Relaxed point defects in HfAl4C4 (P-3m1)

Each is one defect in a periodic cell, named by the atoms that it adds and removes. Nearby atoms may have rearranged, and its site needn't be the most stable one. Unless it was free, the lattice is the bulk crystal's, which may come from another functional.

O in place of one C atom (Al56C55Hf14O), relaxed in r2SCAN:
126
Lattice="-8.315 -2.8804 0 1.663 8.6412 0 4.989 14.402 -21.9239" pbc="T T T"
Hf 0 13.443 -20.596
Hf 3.328 13.446 -20.595
Hf -1.663 16.326 -20.599
Hf 1.662 16.327 -20.596
Hf 4.99 16.326 -20.599
Hf 0.001 19.206 -20.617
Hf 3.326 19.205 -20.599
C -1.66 12.482 -19.22
C 1.666 12.48 -19.221
C 0.002 15.364 -19.22
C 3.332 15.362 -19.221
C -1.659 18.243 -19.22
C 1.667 18.242 -19.22
C 4.993 18.243 -19.224
Al -3.319 11.522 -18.321
Al -0.001 11.518 -18.322
Al -1.661 14.402 -18.321
Al 1.664 14.403 -18.321
Al 0.001 17.287 -18.321
Al 3.329 17.284 -18.321
Al 4.993 20.164 -18.321
C -3.323 11.523 -16.382
C 0.004 11.52 -16.383
C 3.331 11.524 -16.383
C -1.661 14.403 -16.382
C 1.664 14.403 -16.383
C 0.003 17.283 -16.379
C 3.33 17.283 -16.382
Al -3.321 9.604 -16.082
Al 0.004 9.6 -16.082
Al -1.659 12.482 -16.081
Al 1.666 12.482 -16.083
Al 0.001 15.364 -16.083
Al 3.328 15.362 -16.081
Al 4.992 18.245 -16.079
Al -1.66 8.642 -14.24
Al -3.323 11.523 -14.246
Al 0.007 11.519 -14.248
Al 3.33 11.527 -14.248
Al -1.66 14.402 -14.245
Al 1.661 14.401 -14.248
Al 3.33 17.283 -14.245
C -4.986 6.725 -13.882
C -3.322 9.605 -13.868
C 0.005 9.599 -13.868
C -1.658 12.48 -13.882
C 1.666 12.482 -13.876
C 0 15.362 -13.868
C 3.326 15.361 -13.882
Al -4.984 6.749 -11.985
Al -1.653 6.725 -11.964
Al -3.325 9.593 -11.964
Al -0.005 9.607 -11.964
Al -1.638 12.467 -11.985
Al 1.665 12.482 -11.972
Al 3.303 15.351 -11.985
C -3.342 5.75 -10.933
C -4.983 8.648 -10.948
C -1.661 8.642 -10.939
C 1.684 8.632 -10.933
C -3.326 11.544 -10.933
C 0.005 11.516 -10.948
C 1.658 14.403 -10.948
Al -4.987 4.801 -10.098
Al -3.326 7.677 -9.961
Al 0.006 7.683 -9.961
Al -1.665 10.566 -9.961
Al 1.677 10.561 -9.966
Al -0.006 13.433 -9.966
Al 3.323 13.454 -9.966
O -4.988 4.802 -8.232
C -1.707 4.78 -8.045
C -3.338 7.646 -8.043
C 0.039 7.689 -8.042
C 1.706 10.534 -8.045
C -1.687 10.592 -8.043
C 3.331 13.493 -8.045
Al -0.03 5.764 -7.678
Al -1.662 8.642 -7.682
Al -4.971 8.668 -7.678
Al 0.015 11.495 -7.678
Al -4.993 2.896 -7.612
Al -3.335 5.751 -7.613
Al 1.679 8.639 -7.612
Al -6.672 1.932 -5.83
Al -1.661 4.779 -5.831
Al -3.327 7.693 -5.835
Al -0.007 7.675 -5.835
Al -1.652 10.56 -5.835
Al 1.684 10.575 -5.831
C -4.989 2.898 -5.564
C -3.339 5.753 -5.564
C -1.662 8.643 -5.552
C 1.679 8.635 -5.564
C -1.654 2.867 -5.548
C -0.016 5.762 -5.547
C -4.98 8.657 -5.548
Al -4.988 4.802 -5.273
Al -6.65 0.003 -3.602
Al -4.988 2.791 -3.583
Al -1.66 2.881 -3.602
Al -3.246 5.808 -3.583
Al 0 5.762 -3.602
Al -1.662 8.643 -3.601
Al 1.586 8.689 -3.583
C -4.988 4.803 -2.896
C -6.654 1.915 -2.732
C -3.324 1.915 -2.731
C -0.005 1.929 -2.732
C -1.654 4.805 -2.731
C -3.319 7.688 -2.731
C -0.007 7.686 -2.73
Hf -4.986 0.952 -1.31
Hf -1.668 0.966 -1.31
Hf -6.658 3.837 -1.331
Hf -3.314 3.837 -1.331
Hf 0.003 3.842 -1.327
Hf -4.987 6.733 -1.33
Hf -1.652 6.726 -1.311
C -6.65 -0.006 -0.017
C -3.325 0.001 -0.004
C -4.987 2.888 -0.023
C -1.667 2.885 -0.016
C -6.644 5.76 -0.025
C -3.329 5.759 -0.023
C 0.009 5.766 -0.016

N in place of one C atom (Al56C55Hf14N), relaxed in r2SCAN:
126
Lattice="-8.315 -2.8804 0 1.663 8.6412 0 4.989 14.402 -21.9239" pbc="T T T"
Hf -0.002 13.442 -20.593
Hf 3.325 13.445 -20.593
Hf -1.665 16.325 -20.595
Hf 1.66 16.326 -20.593
Hf 4.987 16.325 -20.595
Hf -0.002 19.205 -20.607
Hf 3.324 19.205 -20.595
C -1.661 12.48 -19.222
C 1.664 12.479 -19.223
C 0.001 15.362 -19.222
C 3.329 15.36 -19.223
C -1.662 18.241 -19.222
C 1.665 18.24 -19.222
C 4.991 18.241 -19.225
Al -3.322 11.52 -18.314
Al -0.002 11.518 -18.314
Al -1.663 14.401 -18.313
Al 1.663 14.402 -18.314
Al 0 17.285 -18.313
Al 3.326 17.282 -18.313
Al 4.991 20.163 -18.314
C -3.324 11.521 -16.379
C 0.002 11.519 -16.379
C 3.328 11.522 -16.379
C -1.662 14.401 -16.379
C 1.663 14.401 -16.379
C 0.001 17.282 -16.377
C 3.328 17.281 -16.379
Al -3.324 9.601 -16.064
Al 0.002 9.599 -16.064
Al -1.661 12.481 -16.063
Al 1.664 12.481 -16.065
Al 0 15.362 -16.064
Al 3.327 15.361 -16.064
Al 4.99 18.243 -16.063
Al -1.662 8.641 -14.227
Al -3.325 11.521 -14.231
Al 0.004 11.519 -14.232
Al 3.328 11.524 -14.231
Al -1.662 14.401 -14.23
Al 1.662 14.4 -14.231
Al 3.328 17.282 -14.23
C -4.988 6.722 -13.878
C -3.324 9.602 -13.869
C 0.002 9.599 -13.869
C -1.66 12.48 -13.878
C 1.664 12.481 -13.872
C 0 15.361 -13.869
C 3.325 15.361 -13.878
Al -4.987 6.735 -11.97
Al -1.659 6.721 -11.957
Al -3.327 9.598 -11.957
Al -0.002 9.603 -11.957
Al -1.651 12.473 -11.97
Al 1.663 12.482 -11.959
Al 3.313 15.356 -11.97
C -3.335 5.754 -10.953
C -4.986 8.644 -10.954
C 1.673 8.637 -10.953
C -3.327 11.532 -10.953
C 0.002 11.517 -10.954
C 1.659 14.403 -10.954
C -1.663 8.641 -10.949
Al -4.989 4.801 -10.039
Al -3.326 7.674 -9.96
Al 0.006 7.685 -9.96
Al -1.669 10.565 -9.96
Al 1.67 10.557 -9.962
Al -0.008 13.438 -9.962
Al 3.326 13.45 -9.962
N -4.99 4.801 -8.179
C -1.7 4.789 -8.046
C -3.334 7.649 -8.044
C 0.031 7.691 -8.044
C 1.69 10.537 -8.046
C -1.689 10.584 -8.044
C 3.332 13.479 -8.046
Al -4.994 2.946 -7.661
Al -3.381 5.725 -7.661
Al -0.024 5.764 -7.7
Al -1.664 8.642 -7.702
Al 1.72 8.613 -7.661
Al -4.977 8.66 -7.7
Al 0.008 11.501 -7.7
Al -6.665 1.927 -5.868
Al -1.664 4.788 -5.868
Al -3.327 7.685 -5.87
Al -0.004 7.68 -5.87
Al -1.662 10.56 -5.87
Al 1.673 10.569 -5.868
C -4.992 2.889 -5.555
C -1.661 2.871 -5.552
C -3.333 5.756 -5.555
C -0.011 5.763 -5.552
C -4.984 8.65 -5.553
C -1.664 8.642 -5.554
C 1.67 8.639 -5.555
Al -4.99 4.801 -5.459
Al -6.653 0.001 -3.617
Al -4.99 2.822 -3.598
Al -1.663 2.881 -3.617
Al -3.276 5.79 -3.598
Al -0.001 5.761 -3.617
Al -1.664 8.642 -3.616
Al 1.612 8.672 -3.598
C -4.991 4.802 -2.801
C -6.655 1.916 -2.715
C -3.328 1.917 -2.714
C -0.006 1.926 -2.716
C -1.659 4.804 -2.715
C -3.323 7.685 -2.715
C -0.006 7.685 -2.714
Hf -4.989 0.952 -1.323
Hf -1.667 0.963 -1.322
Hf -6.655 3.837 -1.336
Hf -3.321 3.837 -1.336
Hf 0.001 3.839 -1.332
Hf -4.988 6.724 -1.335
Hf -1.655 6.722 -1.323
C -6.652 -0.004 -0.01
C -3.326 0 -0.002
C -4.989 2.884 -0.012
C -1.667 2.882 -0.009
C -6.649 5.759 -0.013
C -3.33 5.759 -0.012
C 0.004 5.763 -0.01

P in place of one C atom (Al56C55Hf14P), relaxed in r2SCAN:
126
Lattice="-8.315 -2.8804 0 1.663 8.6412 0 4.989 14.402 -21.9239" pbc="T T T"
Hf -0.001 13.444 -20.599
Hf 3.326 13.444 -20.598
Hf -1.665 16.323 -20.599
Hf 1.661 16.324 -20.599
Hf 4.987 16.323 -20.597
Hf -0.003 19.205 -20.598
Hf 3.324 19.204 -20.598
C -1.662 12.48 -19.22
C 1.665 12.481 -19.221
C 0.002 15.361 -19.221
C 3.328 15.36 -19.22
C -1.661 18.242 -19.221
C 1.664 18.241 -19.221
C 4.991 18.241 -19.221
Al -3.326 11.521 -18.316
Al -0.002 11.523 -18.328
Al -1.662 14.4 -18.327
Al 1.665 14.403 -18.327
Al -0.002 17.283 -18.327
Al 3.326 17.279 -18.328
Al 4.992 20.164 -18.328
C -3.325 11.521 -16.378
C 0 11.521 -16.396
C 3.328 11.523 -16.396
C -1.662 14.403 -16.394
C 1.663 14.401 -16.394
C 0.002 17.281 -16.394
C 3.328 17.281 -16.396
Al -3.323 9.604 -16.083
Al 0.001 9.6 -16.107
Al -1.666 12.481 -16.084
Al 1.664 12.481 -16.107
Al 0.001 15.362 -16.106
Al 3.329 15.358 -16.084
Al 4.99 18.243 -16.107
Al -1.649 8.634 -14.273
Al 0.009 11.516 -14.28
Al 3.319 11.517 -14.28
Al -1.662 14.416 -14.273
Al 1.652 14.394 -14.273
Al 3.328 17.291 -14.28
Al -3.325 11.521 -14.197
C -4.99 6.721 -13.898
C -3.323 9.581 -13.905
C 0.003 9.603 -13.898
C -1.646 12.493 -13.905
C 1.664 12.479 -13.898
C 0.001 15.362 -13.876
C 3.309 15.37 -13.905
Al -5.008 6.725 -11.997
Al -1.663 6.721 -11.962
Al -3.32 9.372 -12.023
Al 0.013 9.616 -11.997
Al 1.67 12.463 -11.997
Al -1.466 12.601 -12.023
Al 3.125 15.472 -12.023
C -3.318 5.803 -10.959
C -1.631 8.613 -10.958
C 1.631 8.669 -10.965
P -3.326 11.522 -10.962
C 0.04 11.535 -10.965
C 3.318 11.48 -10.965
C 1.623 14.388 -10.959
Al 1.663 10.562 -9.962
Al -4.995 5.03 -9.901
Al -3.307 7.677 -9.927
Al -0.013 7.667 -9.927
Al -1.462 10.451 -9.901
Al 3.129 13.323 -9.901
Al -0.007 13.461 -9.927
C -4.992 4.821 -8.019
C -1.664 4.803 -8.026
C -3.325 7.681 -8.026
C -0.003 7.68 -8.026
C -1.646 10.554 -8.019
C 1.662 10.562 -8.048
C 3.309 13.431 -8.019
Al -4.99 2.881 -7.726
Al -4.99 8.627 -7.651
Al 1.649 8.648 -7.651
Al 0.011 11.53 -7.651
Al -3.319 5.765 -7.644
Al -0.009 5.767 -7.644
Al -1.665 8.632 -7.644
Al -6.649 1.921 -5.84
Al -4.992 4.798 -5.84
Al -1.664 4.801 -5.817
Al -3.327 7.681 -5.817
Al -0.001 7.682 -5.817
Al -1.666 10.565 -5.84
Al 1.662 10.562 -5.818
C -4.99 2.881 -5.546
C -1.663 2.881 -5.53
C -3.328 5.76 -5.528
C 0 5.762 -5.528
C -4.99 8.64 -5.53
C -1.665 8.643 -5.528
C 1.661 8.643 -5.53
Al -6.653 0.002 -3.597
Al -4.989 2.881 -3.608
Al -1.665 2.879 -3.597
Al -3.329 5.76 -3.596
Al 0.002 5.76 -3.596
Al -1.663 8.644 -3.596
Al 1.665 8.641 -3.597
C -6.653 1.922 -2.704
C -3.328 1.923 -2.704
C -0.002 1.922 -2.703
C -4.991 4.801 -2.703
C -1.665 4.802 -2.703
C -3.328 7.683 -2.703
C -0.001 7.683 -2.703
Hf -4.987 0.96 -1.327
Hf -1.661 0.958 -1.325
Hf -6.649 3.838 -1.326
Hf -3.326 3.838 -1.326
Hf 0.001 3.838 -1.325
Hf -4.987 6.72 -1.325
Hf -1.661 6.719 -1.326
C -6.652 0 0
C -3.326 0 0
C 0 0 0
C -4.989 2.88 0
C -1.663 2.88 0
C -3.326 5.761 0
C 0 5.76 0

S in place of one C atom (Al56C55Hf14S), relaxed in r2SCAN:
126
Lattice="-8.315 -2.8804 0 1.663 8.6412 0 4.989 14.402 -21.9239" pbc="T T T"
C -3.32 11.519 -21.917
C -1.665 14.399 -21.905
C 1.662 14.402 -21.893
C 0 17.288 -21.915
C 3.324 17.285 -21.904
C 1.657 20.159 -21.915
C 4.992 20.163 -21.905
Hf 0.007 13.445 -20.555
Hf 3.319 13.449 -20.554
Hf -1.664 16.323 -20.555
Hf 1.66 16.316 -20.556
Hf 4.987 16.325 -20.555
Hf -0.001 19.204 -20.585
Hf 3.326 19.205 -20.556
C -1.662 12.482 -19.19
C 1.662 12.478 -19.198
C -0.001 15.364 -19.196
C 3.33 15.361 -19.197
C -1.663 18.242 -19.19
C 1.664 18.241 -19.19
C 4.99 18.242 -19.202
Al -3.318 11.517 -18.29
Al -0.008 11.516 -18.29
Al -1.662 14.398 -18.289
Al 1.663 14.402 -18.288
Al 0 17.29 -18.29
Al 3.322 17.284 -18.289
Al 4.993 20.165 -18.289
C -3.325 11.521 -16.36
C 0.001 11.522 -16.361
C 3.326 11.521 -16.361
C -1.662 14.403 -16.361
C 1.664 14.402 -16.362
C 0.001 17.282 -16.36
C 3.328 17.282 -16.362
Al -3.325 9.601 -16.046
Al 0.001 9.601 -16.046
Al -1.662 12.482 -16.046
Al 1.663 12.481 -16.045
Al 0.001 15.363 -16.045
Al 3.328 15.362 -16.045
Al 4.99 18.242 -16.044
Al -1.662 8.641 -14.221
Al -3.325 11.521 -14.221
Al 0 11.521 -14.22
Al 3.327 11.521 -14.218
Al -1.662 14.402 -14.219
Al 1.664 14.402 -14.218
Al 3.327 17.282 -14.219
C -4.988 6.72 -13.869
C -3.325 9.601 -13.869
C 0.001 9.601 -13.87
C -1.663 12.482 -13.869
C 1.664 12.482 -13.87
C 0.001 15.362 -13.87
C 3.327 15.362 -13.869
Al -4.988 6.718 -11.96
Al -1.662 6.721 -11.962
Al -3.326 9.601 -11.962
Al 0 9.602 -11.962
Al -1.665 12.483 -11.96
Al 1.663 12.481 -11.962
Al 3.329 15.363 -11.96
C -3.326 5.76 -10.962
C -1.663 8.641 -10.964
C 1.664 8.641 -10.962
C -3.326 11.522 -10.962
C 0 11.521 -10.964
C 3.326 11.521 -10.964
C 1.663 14.402 -10.965
Al -4.989 4.8 -9.967
Al -3.326 7.68 -9.98
Al 0.001 7.681 -9.98
Al -1.664 10.562 -9.98
Al 1.663 10.561 -9.98
Al -0.001 13.442 -9.98
Al 3.326 13.442 -9.98
C -4.989 4.801 -8.052
C -1.662 4.799 -8.068
C -3.326 7.683 -8.068
C -0.003 7.68 -8.068
C -1.661 10.56 -8.068
C 1.663 10.563 -8.068
C 3.324 13.442 -8.068
Al -4.989 2.879 -7.721
Al -3.325 5.762 -7.721
Al -0.001 5.761 -7.739
Al -4.989 8.641 -7.739
Al -1.663 8.641 -7.739
Al 1.661 8.642 -7.721
Al 0 11.521 -7.739
Al -6.668 1.914 -5.918
Al -4.99 4.801 -5.862
Al -1.65 4.79 -5.918
Al -3.33 7.698 -5.917
Al -0.014 7.67 -5.917
Al -1.647 10.556 -5.917
Al 1.664 10.578 -5.918
C -4.99 2.861 -5.585
C -1.663 2.88 -5.56
C -3.31 5.77 -5.585
C -0.001 5.76 -5.56
C -4.99 8.642 -5.56
C -1.664 8.641 -5.55
C 1.646 8.651 -5.585
Al -4.993 2.561 -3.705
Al -3.048 5.918 -3.706
Al 1.387 8.805 -3.705
Al -6.669 -0.031 -3.622
Al -1.683 2.91 -3.622
Al 0.036 5.763 -3.622
Al -1.664 8.641 -3.606
S -4.99 4.801 -2.906
C -6.654 1.903 -2.703
C -3.327 1.912 -2.699
C -0.016 1.931 -2.703
C -1.648 4.809 -2.703
C -3.319 7.686 -2.7
C -0.009 7.687 -2.698
Hf -1.664 0.948 -1.283
Hf -4.978 0.966 -1.283
Hf 0 3.841 -1.322
Hf -1.673 6.728 -1.284
Hf -6.736 3.793 -1.231
Hf -3.242 3.793 -1.233
Hf -4.99 6.818 -1.231

H in place of one C atom (Al56C55HHf14), relaxed in r2SCAN:
126
Lattice="-8.315 -2.8804 0 1.663 8.6412 0 4.989 14.402 -21.9239" pbc="T T T"
C 3.35 17.266 -21.921
C 4.993 20.19 -21.921
Hf -0.046 13.449 -20.617
Hf 1.684 16.281 -20.617
Hf -1.634 16.362 -20.617
Hf 3.328 19.204 -20.613
Hf 3.219 13.378 -20.508
Hf 4.989 16.452 -20.51
Hf 0.114 19.143 -20.509
C -1.673 12.475 -19.234
C 1.688 12.485 -19.216
C 0.002 15.362 -19.197
C 3.339 15.355 -19.234
C 4.983 18.221 -19.216
C -1.66 18.256 -19.235
C 1.65 18.26 -19.217
Al -3.324 11.522 -18.309
Al 0.016 11.548 -18.289
Al -1.633 14.409 -18.289
Al 1.646 14.424 -18.288
Al -0.006 17.256 -18.289
Al 3.299 17.281 -18.289
Al 5.006 20.139 -18.289
C -3.324 11.522 -16.376
C 0.006 11.528 -16.37
C 3.332 11.516 -16.37
C -1.66 14.4 -16.366
C 1.666 14.404 -16.366
C 0 17.283 -16.367
C 3.321 17.283 -16.37
Al -3.323 9.605 -16.042
Al -0.003 9.607 -16.038
Al -1.664 12.481 -16.042
Al 1.672 12.485 -16.038
Al 0.002 15.363 -16.035
Al 3.331 15.361 -16.042
Al 4.99 18.236 -16.038
Al -1.663 8.642 -14.211
Al -3.324 11.522 -14.214
Al 0.004 11.526 -14.21
Al 3.331 11.519 -14.21
Al -1.66 14.4 -14.211
Al 1.667 14.404 -14.211
Al 3.324 17.282 -14.21
C -4.988 6.719 -13.87
C -3.325 9.602 -13.869
C 0 9.605 -13.87
C -1.661 12.481 -13.868
C 1.668 12.482 -13.87
C 0.002 15.363 -13.868
C 3.329 15.363 -13.869
Al -4.988 6.72 -11.956
Al -1.661 6.722 -11.954
Al -3.324 9.603 -11.955
Al 0.001 9.604 -11.956
Al -1.662 12.481 -11.955
Al 1.667 12.483 -11.955
Al 3.329 15.363 -11.956
C -3.325 5.762 -10.961
C -4.987 8.642 -10.961
C -1.661 8.642 -10.961
C 1.665 8.642 -10.962
C -3.324 11.522 -10.96
C 0.002 11.522 -10.961
C 1.666 14.403 -10.961
Al -4.988 4.802 -9.967
Al -3.326 7.682 -9.967
Al 0.003 7.683 -9.968
Al -1.66 10.561 -9.966
Al 1.665 10.562 -9.967
Al 0.002 13.443 -9.968
Al 3.328 13.445 -9.966
C -4.988 4.802 -8.053
C -1.661 4.802 -8.055
C -3.327 7.683 -8.053
C 0.002 7.684 -8.054
C -1.659 10.56 -8.052
C 1.666 10.563 -8.054
C 3.329 13.446 -8.052
Al -4.983 2.883 -7.712
Al -3.326 5.761 -7.712
Al 0.001 5.765 -7.712
Al -4.99 8.646 -7.712
Al -1.663 8.639 -7.713
Al 1.665 8.643 -7.709
Al 0.004 11.523 -7.712
Al -6.649 1.929 -5.884
Al -4.99 4.804 -5.881
Al -1.661 4.802 -5.888
Al -3.331 7.681 -5.884
Al 0.005 7.684 -5.881
Al -1.656 10.559 -5.884
Al 1.664 10.56 -5.88
C -4.98 2.882 -5.552
C -1.659 2.882 -5.556
C -3.326 5.761 -5.556
C 0.001 5.765 -5.556
C -4.99 8.649 -5.552
C -1.665 8.637 -5.552
C 1.665 8.643 -5.547
Al -6.665 0.026 -3.634
Al -4.958 2.884 -3.634
Al -1.652 2.91 -3.634
Al -3.305 5.742 -3.634
Al -0.026 5.756 -3.634
Al -1.675 8.617 -3.634
Al 1.665 8.643 -3.614
C -6.642 1.944 -2.707
C -3.309 1.905 -2.706
C 0.001 1.909 -2.688
C -4.998 4.811 -2.689
C -1.661 4.803 -2.725
C -3.347 7.68 -2.706
C 0.014 7.69 -2.688
Hf -1.773 1.022 -1.415
Hf -6.648 3.713 -1.414
Hf -4.878 6.787 -1.414
Hf -4.987 0.961 -1.309
Hf -0.025 3.803 -1.305
Hf -3.344 3.884 -1.305
Hf -1.614 6.715 -1.305
H -8.312 -2.878 0.001
C -6.652 -0.024 -0.001
C -3.298 0.012 -0.001
C -5.009 2.899 -0.002
C -3.349 5.751 0.002

Cl in place of one C atom (Al56C55ClHf14), relaxed in r2SCAN:
126
Lattice="-8.315 -2.8804 0 1.663 8.6412 0 4.989 14.402 -21.9239" pbc="T T T"
Hf 0 13.44 -20.595
Hf 3.329 13.442 -20.596
Hf -1.663 16.322 -20.6
Hf 1.663 16.324 -20.596
Hf 4.991 16.322 -20.6
Hf 0 19.202 -20.617
Hf 3.327 19.201 -20.6
C -1.664 12.482 -19.22
C 1.661 12.481 -19.219
C -0.002 15.364 -19.219
C 3.327 15.362 -19.219
C -1.663 18.243 -19.22
C 1.662 18.242 -19.221
C 4.989 18.243 -19.221
Al -3.323 11.522 -18.336
Al -0.004 11.516 -18.34
Al -1.665 14.402 -18.335
Al 1.661 14.404 -18.339
Al -0.001 17.286 -18.337
Al 3.328 17.282 -18.335
Al 4.992 20.163 -18.339
C -3.325 11.524 -16.401
C 0.003 11.516 -16.405
C 3.329 11.527 -16.405
C -1.665 14.402 -16.401
C 1.656 14.402 -16.405
C 0 17.283 -16.401
C 3.328 17.281 -16.401
Al -3.321 9.606 -16.12
Al 0.001 9.595 -16.12
Al -1.66 12.48 -16.114
Al 1.663 12.482 -16.136
Al -0.006 15.365 -16.12
Al 3.323 15.36 -16.115
Al 4.989 18.246 -16.113
Al -1.663 8.641 -14.28
Al -3.326 11.522 -14.281
Al 0.014 11.512 -14.301
Al 3.327 11.539 -14.301
Al -1.663 14.402 -14.281
Al 1.648 14.395 -14.301
Al 3.326 17.282 -14.281
C -4.989 6.733 -13.93
C -3.324 9.604 -13.9
C 0.001 9.598 -13.9
C -1.653 12.476 -13.93
C 1.663 12.482 -13.898
C -0.003 15.363 -13.9
C 3.316 15.356 -13.93
Al -4.985 6.846 -12.056
Al -1.556 12.416 -12.056
Al 3.215 15.302 -12.056
Al -1.676 6.727 -12.004
Al -3.314 9.609 -12.004
Al 0.001 9.587 -12.004
Al 1.663 12.482 -12
C -3.319 5.768 -11
C -1.663 8.641 -10.959
C 1.653 8.643 -11
C -3.323 11.512 -11
C 0.007 11.515 -10.964
C 3.328 11.531 -10.964
C 1.654 14.399 -10.964
Al -4.989 4.8 -10.449
Al -3.327 7.694 -9.979
Al -0.011 7.673 -9.979
Al -1.651 10.555 -9.979
Al 1.667 10.563 -9.983
Al -0.001 13.438 -9.983
Al 3.323 13.444 -9.983
Cl -4.989 4.801 -8.212
C -1.649 4.789 -8.056
C -3.339 7.712 -8.05
C -0.021 7.653 -8.05
C -1.629 10.557 -8.05
C 1.666 10.579 -8.056
C 3.309 13.435 -8.056
Al 0.007 5.748 -7.631
Al -5.004 8.641 -7.631
Al -1.663 8.641 -7.639
Al 0.007 11.534 -7.632
Al -3.052 5.926 -7.516
Al 1.383 8.796 -7.516
Al -3.32 11.202 -7.516
Al -6.686 1.921 -5.692
Al -1.647 4.77 -5.692
Al -0.03 7.647 -5.698
Al -3.34 7.724 -5.697
Al -1.619 10.552 -5.698
Al 1.681 10.59 -5.692
C -4.983 2.869 -5.534
C -1.649 2.875 -5.501
C -3.319 5.771 -5.534
C -0.012 5.751 -5.501
C -1.663 8.641 -5.507
C 1.65 8.641 -5.534
C -4.991 8.656 -5.501
Al -4.989 4.8 -5.262
Al -6.654 0.002 -3.543
Al -4.986 2.794 -3.54
Al -1.66 2.881 -3.543
Al -3.252 5.807 -3.54
Al -0.001 5.758 -3.543
Al -1.663 8.641 -3.545
Al 1.586 8.682 -3.54
C -4.988 4.8 -2.92
C -6.655 1.913 -2.734
C -3.32 1.913 -2.733
C -0.004 1.926 -2.734
C -1.655 4.802 -2.734
C -3.322 7.689 -2.734
C -0.009 7.68 -2.733
Hf -4.988 0.954 -1.283
Hf -1.67 0.963 -1.283
Hf -6.663 3.834 -1.305
Hf -3.315 3.836 -1.305
Hf 0 3.841 -1.297
Hf -4.99 6.734 -1.305
Hf -1.658 6.726 -1.283
C -6.652 -0.007 -0.011
C -3.327 0 -0.001
C -4.99 2.887 -0.021
C -1.67 2.885 -0.011
C -6.646 5.758 -0.021
C -3.331 5.757 -0.021
C 0.007 5.765 -0.01
